Relaxed structures: amorphous SiO2/HfO2 with an oxide layer of 75% Ba and 25% Ac

Each slab has the added oxide between SiO2 below and HfO2 above. Learned potentials melted, quenched and relaxed it. DFT then relaxed only its middle, for up to 12 steps.

A slab (Ac2Ba6Hf24O105Si24), relaxed in r2SCAN:
161
Lattice="10.5 0 0 0 10.5 0 0 0 30" pbc="T T F"
O 8.882 0.385 5.085
O 0.942 1.291 5.178
O 3.593 0.827 5.312
O 0.524 9.231 5.307
O 6.196 0.616 5.397
O 0.556 6.672 5.539
Si 10.387 0.167 5.665
O 2.601 3.229 5.82
Si 7.65 1.052 5.93
Si 2.325 1.642 5.921
O 7.774 2.646 5.878
O 9.667 4.363 6.036
O 2.803 8.039 6.044
O 5.389 7.23 6.227
Si 1.197 8.036 6.16
Si 4.857 0.524 6.295
O 7.023 5.058 6.3
O 4.294 5.002 6.631
Si 0.125 5.529 6.605
Si 8.195 3.984 6.657
Si 5.708 5.776 6.888
Si 4.173 8.086 6.904
Si 2.924 4.26 7.035
O 4.696 9.592 6.996
O 10.269 0.291 7.275
O 1.544 5.079 7.265
O 7.701 0.554 7.482
O 2.305 1.253 7.524
O 4.858 1.587 7.553
O 9.619 6.216 7.699
O 0.794 8.129 7.757
O 8.791 8.791 8.179
Si 8.999 10.402 8.185
O 8.339 3.732 8.253
Si 3.509 1.893 8.431
O 3.242 3.494 8.44
O 3.883 7.493 8.398
Si 9.894 7.629 8.435
O 5.988 5.991 8.476
Si 4.926 6.815 9.45
O 9.271 0.396 9.671
O 3.607 1.152 9.856
Ba 6.532 3.578 9.918
O 2.092 9.385 9.944
O 10.275 7.718 10.026
O 5.72 7.944 10.304
O 4.287 5.635 10.404
O 2.14 6.787 10.513
Si 1.278 8.134 10.64
O 10.447 2.485 10.803
Si 2.982 10.455 10.783
Si 9.304 1.326 10.985
O 7.867 1.998 11.314
O 1.801 4.336 11.267
Si 2.862 5.585 11.313
O 4.178 9.675 11.587
Si 5.565 8.765 11.747
O 2.032 0.642 11.875
Si 0.506 3.555 11.88
O 4.923 3.665 12.184
O 1.032 8.472 12.16
O 6.821 9.692 12.161
O 9.474 0.37 12.29
O 9.801 4.564 12.363
Ba 9.124 8.177 12.63
O 7.211 5.236 12.765
O 3.265 5.878 12.85
O 5.304 7.616 12.842
Hf 7.652 0.925 13.219
O 0.922 2.699 13.208
Si 1.797 1.313 13.326
Si 4.722 2.7 13.442
Si 8.51 4.484 13.405
Hf 5.266 5.584 13.437
O 5.803 1.538 13.699
O 3.273 1.967 13.69
O 8.215 3.014 13.989
Ba 2.728 8.48 13.981
O 1.328 0.352 14.49
O 8.934 5.603 14.605
O 0.405 7.462 14.635
O 4.808 3.788 14.674
O 8.127 0.154 14.934
O 5.509 6.277 15.24
Si 10.289 6.216 15.392
O 0.68 4.945 15.913
Ac 2.603 3.133 16
Ba 6.816 2.419 16.275
Ba 10.099 9.909 16.502
O 3.231 0.936 16.606
Ac 7.245 6.321 16.814
O 9.669 6.734 16.806
O 4.234 3.555 17.574
O 8.447 4.417 17.663
Hf 10.474 4.9 17.912
O 4.808 9.108 18.031
O 8.03 0.873 18.119
O 1.207 3.283 18.123
O 7.681 8.3 18.158
Hf 3.5 0.147 18.273
O 1.655 9.824 18.457
Hf 6.588 9.983 18.512
O 5.361 1.175 18.588
O 1.501 6.085 18.565
Ba 4.047 6.493 18.667
O 6.126 4.658 18.93
Hf 4.896 3.075 19.328
O 9.523 6.07 19.502
O 9.554 3.122 19.618
O 9.568 9.813 19.558
Hf 7.973 4.534 19.806
Hf 8.847 1.279 19.996
O 3.072 1.38 19.978
Hf 1.368 2.902 20.142
O 3.288 4.251 20.117
Hf 8.612 7.97 20.052
O 7.033 2.683 20.341
O 2.598 7.996 20.347
Hf 1.008 9.705 20.309
O 7.189 6.464 20.436
O 7.063 9.738 20.369
Hf 1.068 6.389 20.471
O 0.37 1.159 20.591
O 0.006 8.02 20.897
O 0.716 4.535 20.962
O 4.755 2.799 21.541
O 4.683 6.335 21.502
O 4.656 9.818 21.545
O 8.185 1.039 21.982
O 8.082 4.527 21.975
Hf 3.708 1.06 22.117
Hf 3.735 4.574 22.136
Hf 3.696 8.075 22.108
O 8.114 8.148 22.054
O 2.183 9.916 22.1
O 2.31 2.756 22.151
O 2.297 6.282 22.186
Hf 6.625 2.815 22.403
Hf 6.624 6.318 22.402
Hf 6.625 9.816 22.406
O 5.734 1.066 23.028
O 5.736 4.566 23.021
O 5.734 8.066 23.029
O 10.21 2.806 23.059
O 10.209 6.311 23.062
O 10.208 9.81 23.071
Hf 9.146 1.064 23.775
Hf 9.148 4.564 23.763
Hf 9.146 8.064 23.771
O 2.787 1.062 23.949
O 2.789 4.566 23.947
Hf 1.46 2.811 23.996
Hf 1.461 6.312 23.998
O 2.791 8.064 23.959
Hf 1.461 9.81 24.001
O 7.932 2.813 24.122
O 7.93 6.308 24.118
O 7.93 9.81 24.128
O 0.421 1.064 24.844
O 0.421 4.559 24.835
O 0.42 8.058 24.843

A slab (Ac2Ba6Hf24O105Si24), relaxed in r2SCAN:
161
Lattice="10.5 0 0 0 10.5 0 0 0 30" pbc="T T F"
O 8.595 2.858 5.322
O 0.786 3.398 5.498
O 10.207 0.818 5.586
O 5.875 2.416 5.643
O 2.65 5.409 5.66
O 3.262 2.797 5.796
Si 10.053 2.413 5.924
O 3.583 8.041 5.87
O 1.741 9.798 5.862
O 4.184 0.282 6.082
Si 7.246 3.088 6.223
Si 2.167 3.931 6.201
Si 4.482 1.883 6.327
O 9.866 8.601 6.28
O 5.073 6.066 6.434
Si 0.245 10.005 6.396
O 7.181 4.684 6.505
Si 3.532 6.531 6.474
O 7.477 7.368 6.472
Si 3.209 9.513 6.457
Si 6.567 6.095 7.008
Si 8.673 8.107 7.304
O 10.048 2.59 7.534
O 7.49 2.323 7.632
O 2.063 4.099 7.836
O 4.572 2.184 7.916
O 2.935 6.519 7.995
O 0.291 10.341 7.986
O 3.147 9.309 8.06
O 8.343 9.506 8.099
Si 8.811 2.454 8.554
O 6.499 6.269 8.63
O 8.938 7.068 8.573
O 5.226 8.251 8.823
Si 2.335 5.307 8.906
Si 9.527 10.202 8.996
O 5.337 0.152 9.112
Si 4.275 9.451 9.188
Si 4.924 1.676 9.386
O 9.137 1.176 9.53
O 8.426 3.628 9.639
O 3.735 4.853 9.807
Si 6.109 7.324 9.754
O 1.2 5.421 9.989
O 6.217 2.276 10.111
Si 9.002 7.599 10.124
O 9.736 9.125 10.185
O 3.586 1.657 10.345
O 7.405 8.025 10.415
Si 7.163 3.422 10.731
O 3.629 9.539 10.666
O 5.131 6.873 10.955
O 6.105 4.577 11.098
Si 4.606 5.31 11.107
Ba 0.607 3.098 11.208
O 9.486 6.748 11.329
Si 3.346 0.446 11.465
O 1.788 0.515 11.919
O 8.016 2.924 12.017
O 3.847 5.347 12.514
O 4.394 0.785 12.631
Ba 1.072 6.626 12.677
Ba 8.248 9.19 12.776
O 0.132 9.128 13.134
O 2.708 8.914 13.168
Si 1.479 9.97 13.267
O 1.092 3.426 13.544
O 7.129 6.941 13.524
Si 7.742 2.785 13.659
O 6.349 1.963 13.799
Ac 4.688 7.663 13.837
Si 5.312 0.698 14.014
O 6.037 9.764 14.023
O 7.485 4.307 14.158
O 8.974 1.992 14.287
O 1.414 0.53 14.491
Si 7.811 5.878 14.508
Ba 3.764 3.617 14.646
O 9.464 6.058 14.568
Hf 0.441 2.385 15.086
O 4.417 1.026 15.28
O 1.417 6.142 15.631
O 4.295 6.02 15.738
O 3.27 8.581 15.848
Si 10.384 5.636 15.904
O 7.201 6.175 15.989
O 2.078 2.606 16.211
O 10.204 4.055 16.164
Ac 2.617 0.349 16.747
O 5.27 3.741 16.832
Hf 2.883 7.045 16.827
O 0.106 0.936 16.917
O 9.818 6.529 17.135
Hf 5.754 5.67 17.185
Ba 8.678 9.991 17.358
O 4.728 7.249 18.057
O 1.792 7.927 18.326
O 6.8 1.583 18.598
Ba 0.287 2.859 18.558
Hf 5.315 3.01 18.643
O 6.808 4.721 18.663
O 1.443 5.186 18.832
O 3.723 1.732 18.94
Hf 0.004 6.657 18.98
O 7.129 8.434 18.962
O 4.167 4.593 19.225
O 10.143 8.537 19.505
Hf 5.229 8.199 19.861
O 3.73 9.672 19.897
O 8.821 0.016 20.047
O 8.864 6.355 20.097
Hf 2.047 8.503 20.235
O 8.697 3.186 20.256
Hf 7.553 1.453 20.38
Hf 7.582 4.857 20.426
Hf 2.722 5.12 20.372
O 3.535 7.073 20.436
Hf 8.348 8.589 20.481
Hf 3.088 1.189 20.711
O 2.1 3.064 20.779
O 6.121 3.134 20.796
O 1.49 10.427 20.793
O 1.098 6.706 20.854
O 6.327 6.745 20.858
O 6.333 10.087 20.872
O 4.648 1.446 22.429
O 9.898 1.452 22.423
O 4.644 4.95 22.426
O 9.893 4.952 22.424
O 4.647 8.45 22.429
O 9.896 8.443 22.426
O 1.924 1.445 22.625
O 7.176 1.446 22.615
O 1.922 4.946 22.629
O 7.171 4.946 22.616
O 1.923 8.44 22.627
O 7.173 8.447 22.617
Hf 0.809 3.195 22.91
Hf 6.058 3.195 22.907
Hf 0.807 6.693 22.916
Hf 6.057 6.696 22.906
Hf 0.811 10.193 22.91
Hf 6.057 10.197 22.91
Hf 3.395 1.444 24.014
Hf 8.645 1.446 24.006
Hf 3.396 4.944 24.015
Hf 8.642 4.945 24.008
Hf 3.395 8.442 24.016
Hf 8.642 8.445 24.008
O 2.246 3.194 24.441
O 4.688 3.195 24.38
O 7.494 3.196 24.433
O 9.936 3.198 24.379
O 2.248 6.693 24.447
O 4.691 6.696 24.383
O 7.495 6.696 24.432
O 9.937 6.695 24.388
O 2.246 10.192 24.439
O 4.688 10.198 24.386
O 7.496 10.196 24.434
O 9.937 10.199 24.376

A slab (Ac2Ba6Hf24O105Si24), relaxed in r2SCAN:
161
Lattice="10.5 0 0 0 10.5 0 0 0 30" pbc="T T F"
O 2.804 2.815 5.4
O 8.186 3.61 5.381
O 5.684 2.677 5.548
O 4.209 0.537 5.611
O 9.304 6.249 5.638
O 0.268 4.088 5.721
O 7.726 0.898 5.765
O 0.856 7.983 5.823
Si 4.201 2.12 5.973
O 6.186 9.282 6.044
Si 7.235 2.443 6.056
Si 9.264 4.665 6.055
O 3.549 8.567 6.131
O 8.827 8.846 6.064
Si 1.425 3.113 6.292
Si 9.853 7.605 6.374
Si 4.667 9.713 6.432
Si 7.643 9.903 6.457
O 0.707 1.694 6.686
Si 2.077 8.446 6.806
O 1.689 9.894 7.411
O 4.124 2.274 7.579
O 8.797 4.752 7.609
O 7.365 2.613 7.678
O 1.978 3.761 7.677
Si 0.971 0.713 7.968
O 2.145 7.383 8.039
O 10.065 7.369 8
O 4.688 10.034 8.02
O 7.71 10.076 8.068
Si 2.926 2.761 8.546
Si 7.881 3.848 8.596
O 10.11 0.345 8.731
O 1.993 1.491 8.976
Si 0.854 7.152 9.004
Si 8.553 0.577 9.192
O 7.076 4.862 9.486
O 8.493 2.266 9.597
Si 4.511 10.101 9.609
O 3.571 3.692 9.718
O 0.789 5.741 9.686
O 3.031 9.562 9.977
O 4.585 1.123 10.165
O 0.815 8.245 10.241
O 5.613 9.283 10.476
O 8.217 10.061 10.458
O 7.235 7.369 10.665
Si 6.905 5.767 10.874
Si 1.774 9.304 10.927
Si 7.121 8.983 11.029
Si 4.088 4.328 11.116
O 5.278 5.486 11.125
O 0.826 0.045 11.385
Si 5.04 1.451 11.698
Ba 0.178 4.933 11.798
O 7.888 5.145 11.946
O 6.538 1.22 12.001
O 4.663 3.031 11.985
O 2.917 4.885 12.038
O 2.5 8.82 12.359
O 3.9 0.644 12.685
O 0.225 2.315 12.74
O 7.279 9.067 12.671
Si 0.291 0.734 12.76
Ba 7.916 2.945 13.192
O 9.405 0.117 13.406
Si 2.946 10.029 13.377
O 1.526 0.26 13.823
Ba 3.626 6.612 13.819
Ba 2.739 2.917 13.935
Si 7.96 9.89 13.899
O 1.427 5.151 14.273
O 7.035 0.617 14.496
O 3.644 9.333 14.659
O 9.53 4.258 15.202
O 8.33 9.039 15.203
O 5.991 2.837 15.458
Si 0.376 5.155 15.473
O 5.425 6.071 15.521
Si 6.749 1.475 15.874
O 0.021 6.686 15.891
O 2.507 1.224 16.209
O 3.506 3.907 16.269
O 8.266 1.87 16.417
Hf 3.179 9.953 16.548
Ac 10.062 10.396 16.464
Hf 5.428 4.542 16.647
O 1.526 9.015 16.836
O 5.907 0.547 16.904
O 0.843 4.429 16.901
Ba 6.805 7.75 17.131
Hf 9.102 3.649 17.181
O 7.412 4.572 17.23
Hf 2.294 2.87 17.425
O 0.376 1.953 17.559
Hf 0.124 7.19 17.803
O 9.159 8.485 18.095
O 4.103 9.57 18.264
O 4.899 5.499 18.38
O 3.826 1.96 18.535
O 9.605 5.702 18.698
Hf 5.518 0.527 18.955
O 8.998 2.782 19.039
O 1.589 7.315 19.054
O 10.49 10.271 19.067
O 7.108 9.885 19.333
O 1.745 3.216 19.419
Hf 0.199 1.68 19.611
O 6.327 2.151 19.639
O 6.981 6.983 19.747
Hf 8.87 9.451 20.041
Hf 5.335 5.863 20.229
Ac 2.584 9.195 20.211
Hf 8.524 5.946 20.417
Hf 3.337 2.322 20.477
Hf 7.84 2.795 20.64
Ba 1.598 5.432 20.563
O 1.77 1.016 20.673
O 6.959 4.59 20.683
O 4.418 0.607 20.835
O 9.212 0.874 20.938
O 4.276 7.437 20.947
O 9.532 7.699 20.947
O 4.149 4.189 20.971
O 9.551 4.201 21.08
O 2.99 2.438 22.65
O 2.996 5.943 22.649
O 8.241 2.446 22.653
O 8.244 5.942 22.654
O 2.994 9.449 22.653
O 8.245 9.442 22.654
O 0.269 2.443 22.849
O 5.519 2.441 22.847
O 0.271 5.941 22.843
O 5.523 9.443 22.844
O 5.521 5.944 22.85
O 0.271 9.442 22.851
Hf 4.404 0.691 23.137
Hf 9.657 0.692 23.137
Hf 4.408 4.192 23.133
Hf 9.655 4.192 23.137
Hf 4.409 7.694 23.135
Hf 9.657 7.691 23.137
Hf 1.742 2.441 24.236
Hf 6.99 2.441 24.237
Hf 1.743 5.94 24.232
Hf 6.994 5.941 24.24
Hf 1.743 9.442 24.238
Hf 6.992 9.442 24.237
O 3.036 0.694 24.613
O 8.284 0.695 24.608
O 3.037 4.191 24.603
O 8.287 4.194 24.612
O 3.037 7.694 24.604
O 8.287 7.692 24.61
O 0.594 0.693 24.664
O 5.843 0.691 24.663
O 0.596 4.195 24.662
O 5.845 4.192 24.661
O 0.596 7.689 24.663
O 5.846 7.696 24.665

A slab (Ac2Ba6Hf24O105Si24), relaxed in r2SCAN:
161
Lattice="10.5 0 0 0 10.5 0 0 0 29" pbc="T T F"
O 7.322 1.73 5.021
O 6.641 9.567 5.1
O 9.236 10.458 5.129
O 0.609 8.67 5.245
O 7.77 4.581 5.338
O 7.495 7.1 5.286
O 1.306 0.767 5.489
Si 7.697 0.242 5.573
O 10.034 6.24 5.552
O 2.22 6.694 5.746
O 4.83 7.526 5.688
Si 6.352 8.117 5.832
Si 0.179 10.134 5.784
Si 7.357 3.101 5.927
Si 8.454 5.959 5.928
O 3.028 2.708 5.959
O 4.219 4.967 6.048
Si 0.727 7.261 6.046
Si 3.73 6.478 6.313
O 5.844 3.1 6.544
Si 1.938 1.7 6.661
Si 4.263 3.494 6.715
O 8.655 2.882 6.856
O 7.672 0.173 7.207
O 6.643 8.289 7.415
O 0.143 10.117 7.414
O 0.671 2.4 7.462
O 8.443 6.073 7.562
O 0.541 7.594 7.647
O 2.887 0.908 7.747
O 3.634 6.554 7.91
Si 9.725 2.888 8.043
Si 7.491 9.409 8.216
O 3.903 3.24 8.308
Si 0.024 8.908 8.495
O 10.012 4.357 8.678
O 8.919 8.808 8.726
Si 3.66 1.726 8.894
Si 9.086 5.68 9.03
O 9.207 1.898 9.258
O 5.113 1.219 9.396
Si 3.621 6.718 9.547
O 6.757 9.738 9.559
O 0.9 9.484 9.703
O 10.074 6.686 9.886
O 4.312 8.161 9.987
O 7.826 5.559 10.073
O 2.796 1.614 10.22
O 4.388 5.534 10.227
O 2.089 6.894 10.157
Si 6.047 0.364 10.396
Si 8.818 1.554 10.815
O 7.16 1.394 10.969
Si 0.735 6.912 11.008
Si 0.391 9.853 11.186
O 9.39 10.498 11.178
O 1.524 3.333 11.439
O 6.544 7.659 11.4
Si 5.039 8.326 11.428
Ba 5.026 3.626 11.46
Si 7.418 6.267 11.534
O 5.31 10.021 11.577
Si 2.159 1.849 11.677
O 9.303 2.586 11.879
O 0.456 8.356 11.864
O 1.309 0.453 11.956
O 0.794 5.782 12.184
O 6.64 5.186 12.45
O 8.702 6.656 12.414
Si 1.672 4.474 12.603
O 4.264 7.953 12.757
O 3.232 1.963 12.858
O 3.178 4.814 13.073
Ba 8.244 8.873 13.517
Ac 8.813 4.234 13.603
O 1.082 3.782 13.949
Ba 3.843 10.11 14.093
O 5.037 3.328 14.636
Hf 3.044 3.301 14.714
Ba 5.191 6.277 14.702
O 8.075 2.265 15.039
O 6.13 8.973 15.119
O 9.848 5.054 15.511
Ba 1.099 6.749 15.483
O 2.487 1.629 15.572
O 7.218 4.797 15.631
O 9.221 8.074 15.653
O 5.696 0.917 16.042
Hf 6.499 2.93 15.978
Ba 10.198 1.282 16.219
O 3.114 4.742 16.189
O 3.174 8.466 16.164
Si 6.282 9.938 16.386
Hf 8.792 4.864 17.116
O 7.697 9.911 17.149
Hf 8.93 8.219 17.568
Ac 3.564 1.064 17.679
O 10.064 3.349 17.692
O 10.241 6.498 17.738
O 5.298 9.58 17.714
O 10.364 9.599 17.707
O 4.884 3.12 17.753
O 5.009 6.508 17.779
O 7.391 3.429 17.86
O 7.728 6.375 18.008
Hf 3.702 8.15 17.999
Hf 3.747 4.831 18.102
O 1.379 1.341 18.357
O 2.505 6.582 18.506
O 2.614 9.527 18.945
O 2.241 4.026 19.087
Hf 0.547 2.94 19.33
O 7.428 1.208 19.424
Hf 6.233 2.798 19.392
Hf 0.746 6.371 19.434
Hf 6.31 6.685 19.382
O 7.584 8.399 19.412
Hf 0.754 10.097 19.383
Hf 6.477 10.031 19.481
O 4.927 1.21 19.841
O 5.263 4.785 19.808
O 4.999 8.201 19.88
O 10.446 8.164 19.906
O 10.147 1.206 20.033
O 10.151 4.77 19.959
O 0.939 2.969 21.564
O 6.188 2.973 21.558
O 0.941 6.474 21.563
O 6.189 6.47 21.556
O 0.941 9.97 21.568
O 6.19 9.971 21.558
O 3.658 2.971 21.749
O 8.913 2.973 21.757
O 3.663 6.472 21.757
O 8.911 6.475 21.752
O 3.662 9.974 21.75
O 8.915 9.971 21.758
Hf 4.778 1.223 22.037
Hf 10.03 1.222 22.049
Hf 4.776 4.721 22.039
Hf 10.026 4.725 22.043
Hf 4.779 8.223 22.037
Hf 10.03 8.222 22.048
Hf 2.192 2.97 23.147
Hf 7.439 2.971 23.144
Hf 2.192 6.471 23.148
Hf 7.439 6.471 23.142
Hf 2.197 9.971 23.149
Hf 7.442 9.97 23.144
O 0.898 1.223 23.525
O 6.146 1.224 23.511
O 0.894 4.726 23.516
O 6.142 4.722 23.514
O 0.9 8.221 23.523
O 6.146 8.223 23.512
O 3.342 1.222 23.566
O 8.587 1.222 23.57
O 3.337 4.718 23.568
O 8.584 4.724 23.567
O 3.343 8.225 23.567
O 8.588 8.22 23.57

A slab (Ac2Ba6Hf24O105Si24), relaxed in r2SCAN:
161
Lattice="10.5 0 0 0 10.5 0 0 0 30" pbc="T T F"
O 2.17 0.05 5.429
O 9.89 1.242 5.388
O 4.675 0.869 5.454
O 7.197 1.579 5.631
O 4.207 8.718 5.791
O 5.341 3.475 5.91
Si 0.76 0.581 6.082
Si 3.661 10.243 6.059
Si 5.706 1.906 6.174
O 4.379 6.017 6.168
O 2.787 3.875 6.271
Si 8.631 1.666 6.382
Si 4.265 4.461 6.623
Si 4.683 7.5 6.781
O 0.191 9.733 6.788
O 0.354 4.46 6.939
O 1.183 1.843 7.007
O 8.65 3.185 6.971
O 6.298 7.531 7.043
Si 1.56 3.396 7.218
O 8.454 5.859 7.346
O 8.646 0.603 7.624
Si 9.352 4.511 7.575
O 3.704 10.429 7.684
O 5.608 1.663 7.791
Si 7.62 7.162 7.93
O 8.622 8.437 7.927
Si 9.533 9.768 7.931
O 3.813 7.754 8.137
O 4.452 4.374 8.248
Si 4.726 0.668 8.714
O 2.054 3.38 8.764
O 9.582 4.357 9.171
Si 3.196 4.388 9.329
O 2.522 5.867 9.35
O 6.971 6.744 9.36
O 10.337 9.825 9.413
O 5.683 10.019 9.352
Si 3.102 7.355 9.519
O 4.003 1.447 9.902
O 1.983 8.401 10.011
O 4.414 7.342 10.514
Si 6.023 7.058 10.614
Si 0.955 9.541 10.61
Si 9.435 4.063 10.748
O 3.72 4.03 10.795
Si 6.061 9.945 10.926
O 1.977 0.291 10.994
O 9.127 2.451 11.002
O 7.204 0.504 11.25
O 6.607 8.453 11.242
Si 3.473 0.805 11.297
O 0.392 4.428 11.356
O 8.225 4.871 11.437
O 6.606 2.968 11.732
O 6.058 5.939 11.749
O 4.625 10.188 11.725
Si 7.836 1.894 11.857
O 0.254 9.249 12.055
O 1.934 6.493 12.296
O 3.575 1.943 12.441
Si 3.683 3.604 12.362
Si 6.702 4.499 12.385
Si 1.126 5.184 12.666
Ba 8.596 7.102 13.05
O 2.301 4.037 13.066
O 4.971 4.198 13.115
Ac 3.915 7.426 13.334
O 8.23 1.637 13.364
Ba 0.19 2.347 13.701
Si 0.724 9.175 13.748
O 7.329 4.789 13.822
O 0.018 5.097 13.803
O 2.36 9.215 13.775
O 6.007 8.719 14.076
O 0.025 7.885 14.338
Ba 5.98 0.989 14.452
O 0.211 10.454 14.647
O 3.911 6.478 15.475
Si 6.835 8.567 15.489
O 7.954 9.798 15.513
O 7.534 7.103 15.557
Ac 6.129 4.936 15.942
O 10.077 2.224 16.236
Ba 9.975 6.046 16.248
Hf 9.443 0.35 16.425
O 6.062 2.511 16.355
Ba 2.866 9.695 16.398
O 1.772 4.642 16.615
O 5.79 8.905 16.662
O 2.372 1.51 16.895
Hf 2.966 6.18 17.193
O 1.41 7.569 17.203
Hf 1.178 2.933 17.378
O 0.154 10.038 17.736
O 4.568 5.133 17.78
O 8.23 0.806 18.04
Hf 6.356 1.986 18.283
O 7.309 3.995 18.316
O 3.918 7.802 18.289
O 5.213 0.344 18.375
O 9.353 7.197 18.608
O 10.237 4.01 18.685
Hf 5.697 8.874 18.72
Hf 0.422 8.409 18.812
O 6.517 6.998 18.884
O 2.016 3.007 19.224
Hf 5.667 4.888 19.438
O 1.997 6.038 19.405
O 5.076 2.967 19.524
Ba 3.085 0.835 19.725
O 7.358 9.269 19.881
Hf 8.598 3.784 19.998
O 1.932 8.908 19.953
Hf 8.657 0.421 20.083
Hf 8.108 7.271 20.121
O 7.44 2.036 20.152
Hf 1.121 4.444 20.159
Hf 3.297 7.499 20.213
O 7.376 5.359 20.537
O 9.816 9.182 20.517
O 9.938 2.134 20.614
O 4.659 8.983 20.556
O 9.942 5.488 20.697
O 4.468 5.818 20.688
O 3.347 0.414 22.265
O 8.597 0.411 22.258
O 3.356 3.907 22.264
O 8.607 3.901 22.26
O 3.349 7.416 22.268
O 8.601 7.411 22.261
O 0.625 0.412 22.459
O 5.875 0.41 22.46
O 0.634 3.908 22.452
O 5.884 3.909 22.452
O 0.627 7.41 22.459
O 5.876 7.412 22.462
Hf 4.763 2.161 22.747
Hf 10.013 2.16 22.744
Hf 4.767 5.658 22.748
Hf 10.018 5.656 22.743
Hf 10.012 9.161 22.745
Hf 4.76 9.162 22.753
Hf 2.096 0.412 23.849
Hf 7.348 0.409 23.845
Hf 2.1 3.908 23.846
Hf 7.351 3.906 23.843
Hf 2.098 7.411 23.85
Hf 7.351 7.409 23.846
O 3.391 2.161 24.221
O 8.641 2.155 24.218
O 3.394 5.66 24.217
O 8.645 5.655 24.211
O 3.389 9.166 24.225
O 8.641 9.161 24.216
O 0.948 2.164 24.274
O 6.201 2.162 24.273
O 0.954 5.658 24.272
O 6.206 5.657 24.273
O 0.949 9.161 24.272
O 6.201 9.16 24.275

A slab (Ac2Ba6Hf24O105Si24), relaxed in r2SCAN:
161
Lattice="10.5 0 0 0 10.5 0 0 0 30" pbc="T T F"
O 2.688 8.373 5.355
O 5.634 8.903 5.395
O 8.114 7.74 5.453
O 8.917 5.226 5.688
O 0.233 7.231 5.677
O 9.83 2.774 5.9
O 2.514 5.866 6.025
O 7.098 3.295 6.104
Si 9.237 6.753 6.115
Si 4.132 8.754 6.057
O 1.936 1.716 6.176
Si 1.753 7.309 6.203
Si 7.04 8.724 6.199
O 4.945 4.82 6.346
O 4.581 2.198 6.365
Si 8.638 3.799 6.401
O 7.721 10.191 6.419
Si 0.407 1.832 6.727
O 3.812 10.216 6.665
O 10.269 0.332 6.772
Si 5.612 3.394 6.769
Si 3.354 1.25 6.877
Si 3.883 5.871 6.921
O 4.424 7.41 6.945
Si 8.854 0.055 7.531
O 9.16 6.843 7.738
O 6.888 8.104 7.721
O 1.863 7.658 7.822
O 8.757 3.938 8.028
O 0.353 2.418 8.266
O 3.043 1.366 8.445
O 8.46 1.379 8.381
O 5.71 3.415 8.373
O 3.432 5.638 8.476
Si 8.254 7.881 8.593
O 9.001 9.326 8.576
Si 9.342 2.672 8.859
Si 2.546 6.866 9.1
O 3.583 8.024 9.669
Si 3.102 1.484 10.016
Si 5.498 3.314 9.982
O 7.863 7.374 10.075
O 1.5 6.503 10.228
O 4.559 2.055 10.409
O 9.671 2.752 10.432
O 1.953 2.462 10.549
O 3.046 0.02 10.703
O 4.77 4.616 10.664
O 6.891 3.034 10.764
Si 3.389 8.958 10.956
O 9.878 6.315 11.259
Si 0.529 2.595 11.367
Si 8.336 6.622 11.461
Si 0.773 7.122 11.609
O 7.615 5.239 11.823
O 2.165 8.343 11.793
O 4.67 8.923 11.977
O 0.615 3.969 12.202
O 0.501 1.337 12.319
Si 7.22 3.708 12.252
Si 4.546 4.803 12.273
O 10.472 8.345 12.483
O 4.543 6.375 12.616
O 7.946 7.642 12.696
O 3.138 4.19 12.82
Ba 9.038 0.081 12.888
O 1.446 6.287 12.905
O 5.726 3.936 12.973
O 8.152 2.849 13.197
Si 1.614 4.709 13.221
Si 4.578 7.861 13.226
Ba 3.046 1.387 13.653
Hf 1.422 8.503 13.907
O 5.886 8 14.152
O 3.419 8.332 14.231
Si 7.477 7.606 14.257
O 0.951 10.233 14.587
O 1.297 4.302 14.73
O 7.763 6.296 15.118
O 7.871 9.001 15.074
O 4.884 0.475 15.354
O 1.231 7.396 15.477
Ba 8.976 3.774 15.682
O 3.068 2.331 15.992
O 3.709 5.553 15.983
Hf 5.967 9.53 16.044
O 6.002 3.181 16.556
Hf 2.251 4.157 16.617
O 4.878 8.073 16.649
Hf 2.928 7.26 16.658
Ba 9.708 7.987 16.915
Ba 1.081 0.74 17.009
Hf 4.744 1.806 17.059
Ac 5.972 5.523 17.096
O 0.564 3.277 17.192
O 6.189 0.191 17.605
O 1.69 5.867 17.749
O 1.756 8.651 17.821
O 7.822 6.859 18.13
O 3.588 3.546 18.224
O 8.231 3.85 18.316
O 9.385 10.262 18.276
O 3.564 0.547 18.479
O 3.696 7.031 18.651
O 10.299 6.972 19.448
Hf 1.693 7.611 19.437
O 5.797 2.392 19.633
Ba 0.349 4.107 19.628
O 0.9 1.337 19.692
O 5.737 5.056 19.805
Hf 7.442 3.549 19.974
Hf 8.328 7.12 19.964
O 6.304 7.948 20.014
Ac 6.248 10.414 20.027
Hf 9.831 0.106 20.099
Hf 2.523 0.216 20.088
Hf 4.21 3.608 20.083
Hf 4.708 6.896 20.292
O 0.943 9.327 20.289
O 8.406 1.761 20.626
O 3.211 5.338 20.741
O 3.405 8.727 20.658
O 8.505 9.06 20.73
O 3.3 1.927 20.821
O 8.378 5.254 20.754
O 4.641 0.098 22.387
O 9.89 0.1 22.386
O 4.636 3.608 22.384
O 9.887 3.6 22.387
O 4.642 7.1 22.384
O 9.891 7.103 22.384
O 2.114 0.102 22.582
O 7.364 0.1 22.578
O 2.111 3.601 22.582
O 7.361 3.601 22.581
O 2.117 7.103 22.576
O 7.366 7.102 22.583
Hf 3.227 1.852 22.871
Hf 8.479 1.851 22.87
Hf 3.23 5.352 22.868
Hf 8.478 5.351 22.87
Hf 3.233 8.852 22.87
Hf 8.483 8.851 22.871
Hf 0.645 0.099 23.97
Hf 5.898 0.099 23.968
Hf 0.641 3.6 23.97
Hf 5.891 3.601 23.968
Hf 0.648 7.101 23.966
Hf 5.895 7.101 23.97
O 4.601 1.857 24.339
O 9.85 1.852 24.343
O 4.598 5.354 24.345
O 9.851 5.354 24.341
O 4.606 8.851 24.344
O 9.857 8.853 24.344
O 7.041 1.85 24.393
O 1.791 1.85 24.397
O 1.792 5.352 24.391
O 7.04 5.35 24.395
O 1.798 8.85 24.393
O 7.047 8.853 24.396
